Relaxed structures from a DFT study of OH adsorbed on Si-terminated Mo5Si3(110)

They can include metastable forms and reference structures, such as a clean host or a free molecule. Learned potentials proposed many of the starting structures, and made any amorphous part.

A slab (HMo30OSi24), relaxed in rev-vdW-DF2 with the first 21 atoms held:
56
Lattice="10.0396 0 0 -0.743 10.012 0 0 0 22.5" pbc="T T F"
Si 9.141 0.834 6
Si 7.344 2.503 6
Si 5.547 4.172 6
Si 3.75 5.84 6
Si 1.953 7.509 6
Si 0.156 9.178 6
Mo 6.842 0.161 7.01
Mo 1.4 1.508 7.01
Mo 3.248 3.498 7.01
Mo 7.846 4.845 7.01
Mo -0.346 6.835 7.01
Mo 4.251 8.183 7.01
Si 4.121 0.834 7.129
Si 0.527 4.172 7.129
Si 6.973 7.509 7.129
Mo 8.93 2.409 8.058
Mo 5.758 2.597 8.058
Mo 5.335 5.746 8.058
Mo 2.164 5.935 8.058
Mo 1.741 9.083 8.058
Mo 8.61 9.272 8.058
Mo 5.002 0.017 9.428
Si 0.771 0.83 9.382
Si 7.471 0.837 9.381
Mo 3.241 1.652 9.427
Mo 1.415 3.347 9.405
Si 3.877 4.176 9.382
Si 7.224 4.176 9.391
Mo -0.362 4.997 9.442
Mo 7.862 6.683 9.447
Si 0.275 7.504 9.391
Si 3.624 7.506 9.381
Mo 6.086 8.332 9.407
Mo 8.928 2.449 10.74
Mo 5.758 2.598 10.727
Mo 5.38 5.751 10.745
Mo 2.124 5.933 10.74
Mo 1.74 9.083 10.727
Mo 8.608 9.228 10.745
Mo 6.833 0.175 11.73
Mo 1.407 1.494 11.73
Mo 3.262 3.493 11.73
Mo 4.237 8.191 11.731
Si 4.12 0.835 11.84
Si 0.624 4.082 11.763
Si 6.873 7.601 11.777
Mo 7.872 4.875 11.87
Mo -0.374 6.807 11.87
Si 9.141 0.836 12.744
Si 3.748 5.841 12.744
Si 7.339 2.489 12.777
Si 5.529 4.164 12.777
Si 1.966 7.515 12.777
Si 0.162 9.196 12.777
O 8.716 5.89 13.532
H 9.295 5.353 14.104

A slab (HMo30OSi24), relaxed in rev-vdW-DF2 with the first 21 atoms held:
56
Lattice="10.0396 0 0 -0.743 10.012 0 0 0 22.5" pbc="T T F"
Si 9.141 0.834 6
Si 7.344 2.503 6
Si 5.547 4.172 6
Si 3.75 5.84 6
Si 1.953 7.509 6
Si 0.156 9.178 6
Mo 6.842 0.161 7.01
Mo 1.4 1.508 7.01
Mo 3.248 3.498 7.01
Mo 7.846 4.845 7.01
Mo -0.346 6.835 7.01
Mo 4.251 8.183 7.01
Si 4.121 0.834 7.129
Si 0.527 4.172 7.129
Si 6.973 7.509 7.129
Mo 8.93 2.409 8.058
Mo 5.758 2.597 8.058
Mo 5.335 5.746 8.058
Mo 2.164 5.935 8.058
Mo 1.741 9.083 8.058
Mo 8.61 9.272 8.058
Mo 5.001 0.017 9.426
Si 0.788 0.826 9.381
Si 7.464 0.834 9.377
Mo 3.243 1.651 9.44
Mo 1.406 3.355 9.44
Si 3.86 4.182 9.382
Si 7.224 4.171 9.377
Mo -0.353 4.988 9.426
Mo 7.862 6.697 9.426
Si 0.302 7.518 9.382
Si 3.603 7.499 9.38
Mo 6.082 8.32 9.427
Mo 8.945 2.427 10.727
Mo 5.742 2.577 10.724
Mo 5.368 5.753 10.71
Mo 8.577 9.264 10.706
Mo 2.139 5.911 10.787
Mo 1.77 9.109 10.784
Mo 6.832 0.153 11.738
Mo 1.404 1.527 11.736
Mo 3.245 3.476 11.736
Mo 7.858 4.854 11.735
Mo -0.387 6.823 11.715
Mo 4.297 8.194 11.707
Si 6.973 7.509 11.845
Si 4.13 0.822 11.857
Si 0.52 4.181 11.856
Si 9.137 0.84 12.748
Si 5.552 4.162 12.745
Si 3.825 5.853 12.729
Si 0.078 9.164 12.72
Si 7.343 2.502 12.752
Si 1.945 7.513 12.828
O 1.892 7.582 14.505
H 2.765 7.572 14.936

A slab (HMo30OSi24), relaxed in rev-vdW-DF2 with the first 21 atoms held:
56
Lattice="10.0396 0 0 -0.743 10.012 0 0 0 22.5" pbc="T T F"
Si 9.141 0.834 6
Si 7.344 2.503 6
Si 5.547 4.172 6
Si 3.75 5.84 6
Si 1.953 7.509 6
Si 0.156 9.178 6
Mo 6.842 0.161 7.01
Mo 1.4 1.508 7.01
Mo 3.248 3.498 7.01
Mo 7.846 4.845 7.01
Mo -0.346 6.835 7.01
Mo 4.251 8.183 7.01
Si 4.121 0.834 7.129
Si 0.527 4.172 7.129
Si 6.973 7.509 7.129
Mo 8.93 2.409 8.058
Mo 5.758 2.597 8.058
Mo 5.335 5.746 8.058
Mo 2.164 5.935 8.058
Mo 1.741 9.083 8.058
Mo 8.61 9.272 8.058
Mo 4.994 0.024 9.426
Si 0.776 0.832 9.377
Si 7.461 0.839 9.374
Mo 3.235 1.658 9.43
Mo 1.403 3.358 9.433
Si 3.876 4.171 9.377
Si 7.226 4.178 9.38
Mo -0.362 4.997 9.437
Si 0.274 7.503 9.38
Si 3.621 7.515 9.374
Mo 6.07 8.347 9.386
Mo 7.837 6.706 9.515
Mo 8.944 2.408 10.722
Mo 5.757 2.594 10.726
Mo 5.354 5.784 10.73
Mo 2.165 5.92 10.722
Mo 1.745 9.085 10.726
Mo 8.573 9.251 10.73
Mo 6.834 0.172 11.729
Mo 1.406 1.52 11.729
Mo 3.236 3.491 11.73
Mo 4.24 8.19 11.729
Si 4.118 0.837 11.838
Si 0.531 4.168 11.831
Mo 7.837 4.763 11.764
Mo -0.265 6.85 11.765
Si 6.833 7.639 11.837
Si 5.524 4.16 12.746
Si 0.165 9.201 12.746
Si 9.151 0.831 12.755
Si 7.348 2.479 12.79
Si 3.753 5.83 12.755
Si 1.976 7.507 12.79
O 7.918 6.628 13.029
H 7.844 6.696 14.002
